Relaxed point defects in MgTiO3 (R-3)

Each is one defect in a periodic cell, named by the atoms that it adds and removes. Nearby atoms may have rearranged, and its site needn't be the most stable one. Unless it was free, the lattice is the bulk crystal's, which may come from another functional.

One O vacancy (Mg38O113Ti38, charge +2), relaxed in r2SCAN:
189
Lattice="-12.6344 1.4589 4.6264 -7.5806 -10.2122 -4.6264 5.0537 -11.6711 4.6264" pbc="T T T"
O -6.744 -11.851 -3.517
O -9.419 -10.103 -3.542
O -6.642 -8.688 -3.546
Mg -7.592 -10.222 -2.608
Mg -7.581 -13.126 -2.022
Mg -5.068 -8.757 -2.016
Mg -10.09 -8.787 -1.904
O -5.905 -15.89 -1.112
O -8.567 -14.669 -1.121
O -3.52 -14.681 -1.139
O -10.809 -13.222 -1.111
O -5.754 -13.228 -1.112
O -13.486 -11.521 -1.11
O -8.441 -11.503 -1.121
O -3.382 -11.507 -1.122
O -11.112 -10.314 -1.11
O -6.048 -10.308 -1.123
O -13.354 -8.844 -1.105
O -8.264 -8.84 -1.116
O -3.233 -8.838 -1.119
O -10.967 -7.146 -1.137
O -5.897 -7.13 -1.112
O -8.576 -5.952 -1.145
O -3.507 -5.918 -1.102
O -5.749 -4.456 -1.106
Ti -7.581 -15.997 -0.3
Ti -2.546 -16.005 -0.322
Ti -15.164 -11.67 -0.312
Ti -10.114 -11.685 -0.301
Ti -5.064 -11.672 -0.316
Ti -12.655 -7.3 -0.309
Ti -7.573 -7.296 -0.3
Ti -2.531 -7.307 -0.307
Ti -5.061 -2.92 -0.305
Ti -10.127 -14.591 0.312
Ti -5.065 -14.586 0.307
Ti -17.7 -10.246 0.303
Ti -12.641 -10.217 0.324
Ti -7.588 -10.22 0.31
Ti -2.54 -10.221 0.303
Ti -10.116 -5.853 0.299
Ti -5.053 -5.838 0.32
Ti -2.528 -1.49 0.3
Ti -2.443 -18.84 0.379
O -4.201 -19.187 0.978
O -6.906 -17.43 1.115
O -9.131 -15.964 1.112
O -4.071 -15.984 1.089
O -11.794 -14.761 1.117
O -6.75 -14.766 1.108
O -1.71 -14.769 1.086
O -9.421 -13.053 1.113
O -4.362 -13.063 1.106
O -14.475 -13.04 1.109
O -16.715 -11.598 1.111
O -11.659 -11.592 1.122
O -6.604 -11.598 1.107
O -1.549 -11.592 1.111
O -14.333 -10.38 1.109
O -9.271 -10.382 1.111
O -4.22 -10.392 1.108
O -17.021 -8.675 1.094
O -11.942 -8.679 1.118
O -6.891 -8.68 1.115
O -1.843 -8.681 1.115
O -14.196 -7.216 1.111
O -9.131 -7.222 1.108
O -4.076 -7.216 1.117
O -16.891 -6.005 1.098
O -11.797 -6.021 1.106
O -6.743 -6.008 1.11
O -1.684 -6.015 1.121
O -9.412 -4.32 1.101
O -4.356 -4.296 1.115
O 0.689 -4.304 1.106
O -6.591 -2.837 1.111
O -1.547 -2.838 1.114
O -4.206 -1.619 1.112
O -6.711 -20.35 1.15
O -1.781 -17.392 1.178
Mg -10.147 -17.481 2.041
Mg -5.068 -17.525 2.003
Mg -17.703 -13.144 2.011
Mg -12.646 -13.138 2.018
Mg -7.597 -13.136 2.013
Mg -2.537 -13.138 2.01
Mg -15.176 -8.756 2.017
Mg -10.113 -8.762 2.036
Mg -5.065 -8.762 2.016
Mg -0.011 -8.766 2.001
Mg -12.647 -4.401 2.017
Mg -7.586 -4.386 2.013
Mg -2.531 -4.386 2.022
Mg 0.049 -17.499 2.064
Mg -5.112 -0.044 2.06
Mg -10.13 -20.421 2.613
Mg -12.655 -16.058 2.613
Mg -7.597 -16.062 2.617
Mg -2.534 -16.044 2.626
Mg -15.164 -11.661 2.596
Mg -10.124 -11.681 2.606
Mg -5.075 -11.688 2.595
Mg -0.026 -11.673 2.597
Mg -12.634 -7.307 2.611
Mg -7.591 -7.302 2.602
Mg -2.553 -7.303 2.598
Mg 2.525 -7.316 2.628
Mg -15.154 -2.916 2.613
Mg -10.117 -2.945 2.595
Mg -5.052 -2.931 2.607
O -11.003 -18.801 3.51
O -13.781 -17.675 3.496
O -8.598 -17.602 3.517
O -15.852 -16.206 3.547
O -10.84 -16.137 3.523
O -5.754 -16.15 3.498
O -13.497 -14.443 3.515
O -8.444 -14.437 3.512
O -3.375 -14.431 3.504
O 1.69 -14.41 3.52
O -11.112 -13.228 3.518
O -6.051 -13.249 3.492
O -0.994 -13.224 3.507
O -13.34 -11.761 3.514
O -8.296 -11.764 3.508
O -3.245 -11.77 3.498
O 1.818 -11.729 3.52
O -10.945 -10.06 3.541
O -5.909 -10.05 3.505
O -0.873 -10.041 3.528
O 1.526 -8.852 3.533
O -13.625 -8.848 3.511
O -8.571 -8.846 3.529
O -3.533 -8.844 3.521
O -10.802 -7.393 3.549
O -5.77 -7.381 3.529
O -0.722 -7.372 3.522
O -13.48 -5.682 3.519
O -8.43 -5.684 3.528
O -3.376 -5.676 3.517
O -11.09 -4.486 3.516
O -6.047 -4.465 3.498
O -13.33 -3.014 3.513
O -8.288 -3.005 3.511
O -10.959 -1.308 3.503
O -8.577 -0.092 3.509
Ti -12.662 -19.019 4.327
Ti -10.127 -14.6 4.327
Ti -5.06 -14.612 4.305
Ti -12.646 -10.218 4.316
Ti -7.585 -10.233 4.284
Ti -2.572 -10.248 4.312
Ti -10.113 -5.84 4.333
Ti -5.062 -5.829 4.31
Ti -12.632 -1.485 4.322
Ti 2.202 -10.235 4.552
Ti -10.135 -17.518 4.943
Ti -7.586 -13.177 4.913
Ti -2.532 -13.153 4.924
Ti -12.633 -13.13 4.932
Ti -5.063 -8.757 4.933
Ti -0.152 -8.644 4.895
Ti -12.644 -4.397 4.939
Ti -7.594 -4.35 4.912
Ti -10.111 -8.774 4.962
O -9.432 -15.981 5.744
O -6.602 -14.536 5.729
O -9.262 -13.303 5.74
O -4.208 -13.335 5.731
O -11.952 -11.6 5.749
O -6.827 -11.64 5.679
O -1.86 -11.595 5.734
O -4.084 -10.141 5.732
O -6.568 -5.695 5.732
O -11.651 -14.496 5.752
O -9.09 -10.127 5.803
O -11.794 -8.933 5.752
O -6.754 -8.943 5.766
O -1.742 -8.897 5.758
O -9.391 -7.257 5.807
O -4.397 -7.219 5.761
O -11.646 -5.762 5.755
O -9.256 -4.567 5.756
Mg -7.512 -7.207 6.492
Mg -10.122 -11.677 6.648
Mg -5.009 -11.719 6.625
Mg -7.481 -10.429 7.095
O -8.558 -11.75 8.143
O -5.773 -10.324 8.121

One O vacancy (Mg16O47Ti16, charge +2), loosely relaxed in HSE06:
79
Lattice="-5.0537 -8.7533 0 -10.1075 0 0 -5.0537 -2.9178 -9.2528" pbc="T T T"
Ti -10.1 -8.792 -8.953
Ti -15.144 -8.72 -8.973
Ti -7.568 -4.377 -8.957
Ti -12.613 -4.387 -8.9
O -14.119 -10.062 -8.161
O -9.336 -7.252 -8.227
O -6.586 -5.741 -8.162
O -9.102 -10.128 -8.135
O -16.799 -8.959 -8.139
O -11.755 -8.918 -8.145
O -14.47 -7.204 -8.147
O -11.598 -5.738 -8.087
O -9.251 -4.563 -8.143
O -14.303 -4.542 -8.139
O -11.903 -2.88 -8.07
O -6.906 -2.846 -8.14
Mg -10.017 -2.823 -7.406
Mg -7.522 -7.331 -7.282
Mg -5.058 -2.917 -7.265
Mg -12.641 -7.292 -7.25
Mg -9.992 -6.043 -6.809
Mg -12.644 -10.212 -6.653
Mg -15.171 -5.81 -6.662
Mg -17.677 -10.24 -6.62
O -16.143 -7.387 -5.756
O -8.286 -5.949 -5.763
O -8.727 -3.088 -5.759
O -15.825 -10.35 -5.696
O -10.831 -10.282 -5.718
O -13.476 -8.578 -5.726
O -8.432 -8.588 -5.736
O -11.079 -7.359 -5.736
O -13.333 -5.884 -5.725
O -5.963 -4.189 -5.729
O -13.647 -3.022 -5.718
Ti -15.165 -8.698 -4.948
Ti -10.091 -8.71 -4.923
Ti -7.636 -4.439 -4.944
Ti -12.965 -4.389 -4.709
Ti -5.215 -2.81 -4.361
Ti -12.629 -7.312 -4.328
Ti -7.584 -7.32 -4.326
Ti -10.014 -2.778 -4.247
O -11.767 -3.143 -3.671
O -6.922 -5.756 -3.55
O -9.162 -4.303 -3.566
O -6.584 -8.674 -3.543
O -11.645 -8.638 -3.513
O -14.322 -7.464 -3.546
O -9.257 -7.476 -3.533
O -11.956 -5.726 -3.55
O -4.181 -4.293 -3.499
O -6.812 -3.052 -3.528
O -4.392 -1.382 -3.528
O -9.367 -1.339 -3.45
Mg -5.105 -5.872 -2.587
Mg -10.117 -5.84 -2.625
Mg -2.531 -1.475 -2.638
Mg -7.545 -1.418 -2.531
Mg -15.144 -8.747 -1.974
Mg -10.092 -8.745 -1.997
Mg -7.597 -4.366 -2.012
Mg -12.601 -4.407 -1.907
O -13.304 -8.839 -1.057
O -8.26 -8.828 -1.106
O -10.948 -7.123 -1.105
O -5.892 -7.129 -1.108
O -13.605 -5.967 -1.127
O -8.56 -5.929 -1.133
O -5.751 -4.457 -1.121
O -10.769 -4.446 -1.11
O -3.369 -2.751 -1.15
O -8.408 -2.745 -1.08
O -11.092 -1.565 -1.136
O -6.024 -1.544 -1.09
Ti -5.039 -2.933 -0.358
Ti -12.615 -7.293 -0.292
Ti -7.583 -7.282 -0.321
Ti -10.088 -2.894 -0.303

One O vacancy (Mg16O47Ti16, charge +1, atomic moments summing to 0.6 μB), loosely relaxed in HSE06:
79
Lattice="-5.0537 -8.7533 0 -10.1075 0 0 -5.0537 -2.9178 -9.2528" pbc="T T T"
Ti -10.104 -8.776 -8.955
Ti -15.153 -8.725 -8.969
Ti -12.621 -4.381 -8.922
Ti -7.578 -4.376 -8.941
O -14.138 -10.077 -8.16
O -9.372 -7.236 -8.191
O -6.592 -5.741 -8.15
O -9.111 -10.125 -8.148
O -16.815 -8.946 -8.146
O -11.764 -8.923 -8.147
O -14.47 -7.209 -8.149
O -11.618 -5.737 -8.109
O -14.306 -4.546 -8.147
O -9.262 -4.55 -8.132
O -11.915 -2.868 -8.102
O -6.899 -2.842 -8.139
Mg -7.544 -7.321 -7.261
Mg -10.046 -2.832 -7.347
Mg -12.639 -7.299 -7.243
Mg -5.054 -2.918 -7.25
Mg -10.035 -5.979 -6.75
Mg -17.684 -10.229 -6.633
Mg -12.636 -10.222 -6.642
Mg -15.162 -5.83 -6.647
O -8.284 -5.936 -5.755
O -8.683 -3.077 -5.756
O -15.845 -10.336 -5.723
O -10.817 -10.295 -5.716
O -13.485 -8.596 -5.733
O -8.431 -8.589 -5.737
O -16.145 -7.396 -5.742
O -11.081 -7.385 -5.741
O -13.311 -5.914 -5.75
O -5.939 -4.205 -5.73
O -13.638 -3.007 -5.744
Ti -15.16 -8.746 -4.944
Ti -10.097 -8.736 -4.926
Ti -7.616 -4.416 -4.947
Ti -12.816 -4.376 -4.83
Ti -12.631 -7.298 -4.325
Ti -7.574 -7.315 -4.324
Ti -10.083 -2.854 -4.26
Ti -5.139 -2.865 -4.331
O -11.783 -3.102 -3.554
O -11.648 -8.65 -3.518
O -6.592 -8.669 -3.527
O -14.315 -7.458 -3.539
O -9.255 -7.477 -3.531
O -11.941 -5.752 -3.542
O -6.907 -5.757 -3.542
O -9.153 -4.303 -3.548
O -4.106 -4.259 -3.497
O -6.78 -3.071 -3.527
O -4.381 -1.381 -3.518
O -9.403 -1.349 -3.488
Mg -10.115 -5.847 -2.625
Mg -5.07 -5.841 -2.612
Mg -2.533 -1.465 -2.616
Mg -7.569 -1.434 -2.574
Mg -10.104 -8.751 -2.008
Mg -15.155 -8.742 -1.997
Mg -12.616 -4.378 -1.981
Mg -7.593 -4.372 -2.018
O -13.313 -8.833 -1.081
O -8.27 -8.828 -1.101
O -10.951 -7.126 -1.107
O -5.897 -7.119 -1.111
O -13.605 -5.942 -1.122
O -8.563 -5.928 -1.125
O -5.75 -4.452 -1.117
O -10.786 -4.448 -1.107
O -8.422 -2.746 -1.097
O -3.372 -2.743 -1.115
O -6.035 -1.55 -1.098
O -11.092 -1.549 -1.11
Ti -12.624 -7.288 -0.307
Ti -7.583 -7.286 -0.318
Ti -10.098 -2.9 -0.306
Ti -5.047 -2.927 -0.338

One O vacancy (Mg16O47Ti16), loosely relaxed in HSE06:
79
Lattice="-5.0537 -8.7533 0 -10.1075 0 0 -5.0537 -2.9178 -9.2528" pbc="T T T"
Ti -15.157 -8.738 -8.956
Ti -10.107 -8.755 -8.944
Ti -12.634 -4.377 -8.944
Ti -7.584 -4.376 -8.934
O -14.159 -10.101 -8.153
O -16.83 -8.931 -8.154
O -9.402 -7.22 -8.155
O -9.121 -10.121 -8.149
O -11.776 -8.923 -8.146
O -14.47 -7.215 -8.145
O -11.637 -5.73 -8.129
O -6.596 -5.741 -8.143
O -14.311 -4.55 -8.15
O -9.267 -4.539 -8.134
O -11.936 -2.857 -8.131
O -6.893 -2.84 -8.138
Mg -10.091 -2.863 -7.279
Mg -12.631 -7.296 -7.233
Mg -7.561 -7.308 -7.235
Mg -5.051 -2.922 -7.233
Mg -10.082 -5.883 -6.671
Mg -17.692 -10.225 -6.637
Mg -12.638 -10.223 -6.635
Mg -15.15 -5.848 -6.625
O -15.858 -10.299 -5.777
O -13.282 -5.909 -5.759
O -10.81 -10.293 -5.72
O -13.483 -8.593 -5.738
O -8.43 -8.59 -5.734
O -16.148 -7.396 -5.719
O -11.079 -7.393 -5.741
O -8.276 -5.925 -5.748
O -5.917 -4.213 -5.729
O -8.629 -3.065 -5.748
O -13.632 -3.003 -5.742
Ti -15.153 -8.808 -4.93
Ti -10.104 -8.742 -4.927
Ti -12.707 -4.358 -4.871
Ti -7.591 -4.405 -4.938
Ti -12.649 -7.282 -4.325
Ti -7.561 -7.308 -4.327
Ti -10.112 -2.954 -4.303
Ti -5.086 -2.895 -4.318
O -11.652 -8.651 -3.522
O -6.602 -8.67 -3.517
O -9.253 -7.475 -3.529
O -14.306 -7.433 -3.522
O -11.94 -5.755 -3.529
O -6.891 -5.759 -3.526
O -9.135 -4.324 -3.533
O -4.087 -4.244 -3.48
O -11.796 -3.104 -3.512
O -6.758 -3.081 -3.527
O -4.37 -1.381 -3.511
O -9.431 -1.33 -3.529
Mg -10.114 -5.853 -2.624
Mg -5.057 -5.827 -2.607
Mg -2.527 -1.47 -2.609
Mg -7.595 -1.442 -2.616
Mg -10.11 -8.756 -2.02
Mg -15.163 -8.744 -2.021
Mg -12.627 -4.369 -2
Mg -7.592 -4.377 -2.021
O -13.325 -8.828 -1.099
O -8.274 -8.83 -1.098
O -10.957 -7.128 -1.106
O -5.903 -7.119 -1.104
O -13.613 -5.926 -1.105
O -8.565 -5.93 -1.112
O -10.794 -4.453 -1.102
O -5.755 -4.45 -1.102
O -8.434 -2.744 -1.109
O -3.377 -2.741 -1.093
O -6.042 -1.556 -1.108
O -11.093 -1.547 -1.099
Ti -12.633 -7.29 -0.309
Ti -7.582 -7.292 -0.31
Ti -10.108 -2.908 -0.305
Ti -5.058 -2.918 -0.314

Cr in place of one Ti atom (CrMg16O48Ti15, charge +2), loosely relaxed in r2SCAN:
80
Lattice="-5.0537 -8.7533 0 -10.1075 0 0 -5.0537 -2.9178 -9.2528" pbc="T T T"
Ti -15.16 -8.754 -8.938
Ti -10.121 -8.758 -8.938
Ti -12.63 -4.363 -8.938
Ti -7.569 -4.388 -8.938
O -9.41 -7.209 -8.17
O -11.645 -5.753 -8.167
O -9.266 -4.544 -8.169
O -14.174 -10.13 -8.135
O -9.128 -10.113 -8.127
O -16.846 -8.917 -8.136
O -11.79 -8.93 -8.122
O -14.463 -7.21 -8.136
O -6.584 -5.746 -8.119
O -14.3 -4.541 -8.125
O -11.946 -2.829 -8.123
O -6.892 -2.85 -8.127
Mg -12.639 -7.291 -7.256
Mg -7.583 -7.299 -7.255
Mg -10.102 -2.916 -7.256
Mg -5.053 -2.915 -7.24
Mg -10.107 -5.835 -6.722
Mg -17.692 -10.204 -6.64
Mg -12.637 -10.22 -6.641
Mg -15.149 -5.833 -6.64
O -11.089 -7.363 -5.772
O -8.295 -5.918 -5.772
O -10.938 -4.222 -5.772
O -15.851 -10.302 -5.72
O -10.784 -10.339 -5.692
O -13.472 -8.577 -5.721
O -8.428 -8.587 -5.713
O -16.157 -7.377 -5.721
O -13.331 -5.911 -5.711
O -5.864 -4.167 -5.686
O -13.665 -2.995 -5.691
O -8.561 -3.003 -5.714
Ti -10.153 -8.69 -4.957
Ti -12.555 -4.365 -4.961
Ti -7.616 -4.447 -4.958
Ti -15.159 -8.751 -4.939
Ti -12.676 -7.279 -4.317
Ti -7.57 -7.345 -4.317
Ti -10.072 -2.885 -4.318
Cr -5.059 -2.922 -4.32
O -4.238 -4.197 -3.577
O -6.572 -2.982 -3.573
O -4.356 -1.573 -3.582
O -11.624 -8.665 -3.535
O -6.595 -8.681 -3.499
O -14.326 -7.455 -3.501
O -9.279 -7.524 -3.513
O -11.984 -5.71 -3.514
O -6.902 -5.735 -3.538
O -9.059 -4.273 -3.513
O -11.798 -3.107 -3.536
O -9.401 -1.372 -3.5
Mg -5.109 -5.872 -2.566
Mg -10.107 -5.836 -2.616
Mg -2.47 -1.488 -2.566
Mg -7.586 -1.393 -2.565
Mg -15.16 -8.753 -1.983
Mg -10.122 -8.692 -1.954
Mg -12.573 -4.392 -1.956
Mg -7.623 -4.417 -1.955
O -5.77 -4.45 -1.154
O -3.366 -2.772 -1.154
O -6.023 -1.528 -1.155
O -8.274 -8.853 -1.13
O -13.326 -8.823 -1.103
O -10.977 -7.093 -1.117
O -5.907 -7.13 -1.104
O -8.58 -5.958 -1.119
O -13.638 -5.911 -1.134
O -10.76 -4.449 -1.117
O -8.408 -2.738 -1.13
O -11.085 -1.55 -1.105
Ti -12.649 -7.269 -0.297
Ti -7.592 -7.316 -0.298
Ti -10.081 -2.912 -0.296
Ti -5.054 -2.916 -0.347

Cr in place of one Ti atom (CrMg16O48Ti15, charge -2, atomic moments summing to 3.6 μB), relaxed in r2SCAN:
80
Lattice="-5.0537 -8.7533 0 -10.1075 0 0 -5.0537 -2.9178 -9.2528" pbc="T T T"
Ti -10.099 -8.743 -8.961
Ti -12.634 -4.364 -8.956
Ti -7.582 -4.371 -8.959
Ti -15.165 -8.741 -8.947
O -14.172 -10.135 -8.133
O -9.115 -10.14 -8.146
O -16.846 -8.9 -8.134
O -11.787 -8.908 -8.141
O -14.441 -7.209 -8.128
O -9.407 -7.205 -8.118
O -11.639 -5.754 -8.129
O -6.588 -5.758 -8.141
O -14.319 -4.53 -8.143
O -9.26 -4.532 -8.13
O -11.919 -2.832 -8.128
O -6.876 -2.83 -8.133
Mg -12.614 -7.291 -7.222
Mg -7.582 -7.276 -7.221
Mg -10.108 -2.921 -7.22
Mg -5.052 -2.914 -7.238
Mg -17.677 -10.194 -6.664
Mg -12.648 -10.208 -6.663
Mg -15.147 -5.845 -6.663
Mg -10.107 -5.83 -6.611
O -10.84 -10.3 -5.751
O -5.871 -4.237 -5.753
O -13.609 -2.961 -5.752
O -15.859 -10.286 -5.745
O -13.478 -8.587 -5.747
O -8.427 -8.582 -5.748
O -16.142 -7.375 -5.748
O -11.089 -7.385 -5.712
O -13.323 -5.912 -5.747
O -8.27 -5.908 -5.713
O -10.958 -4.204 -5.713
O -8.566 -3.002 -5.749
Ti -10.088 -8.82 -4.9
Ti -15.16 -8.75 -4.929
Ti -12.703 -4.354 -4.899
Ti -7.532 -4.322 -4.901
Cr -5.054 -2.919 -4.437
Ti -12.603 -7.295 -4.323
Ti -7.597 -7.269 -4.324
Ti -10.12 -2.948 -4.323
O -11.656 -8.682 -3.5
O -6.598 -8.665 -3.523
O -14.312 -7.461 -3.523
O -9.258 -7.444 -3.5
O -11.926 -5.769 -3.499
O -6.871 -5.759 -3.501
O -9.14 -4.3 -3.498
O -4.033 -4.323 -3.528
O -11.796 -3.073 -3.499
O -6.78 -3.101 -3.527
O -9.415 -1.384 -3.524
O -4.35 -1.334 -3.527
Mg -10.11 -5.84 -2.583
Mg -5.036 -5.819 -2.619
Mg -7.576 -1.489 -2.618
Mg -2.556 -1.453 -2.62
Mg -15.163 -8.758 -2.037
Mg -10.114 -8.773 -2.027
Mg -12.649 -4.372 -2.025
Mg -7.574 -4.374 -2.028
O -13.339 -8.844 -1.137
O -8.294 -8.834 -1.118
O -10.944 -7.146 -1.108
O -5.898 -7.139 -1.122
O -13.627 -5.907 -1.109
O -8.567 -5.908 -1.111
O -10.82 -4.462 -1.121
O -5.763 -4.462 -1.113
O -8.426 -2.768 -1.113
O -3.374 -2.756 -1.106
O -11.103 -1.532 -1.12
O -6.047 -1.542 -1.108
Ti -12.635 -7.31 -0.299
Ti -7.575 -7.301 -0.303
Ti -10.109 -2.921 -0.301
Ti -5.055 -2.928 -0.291
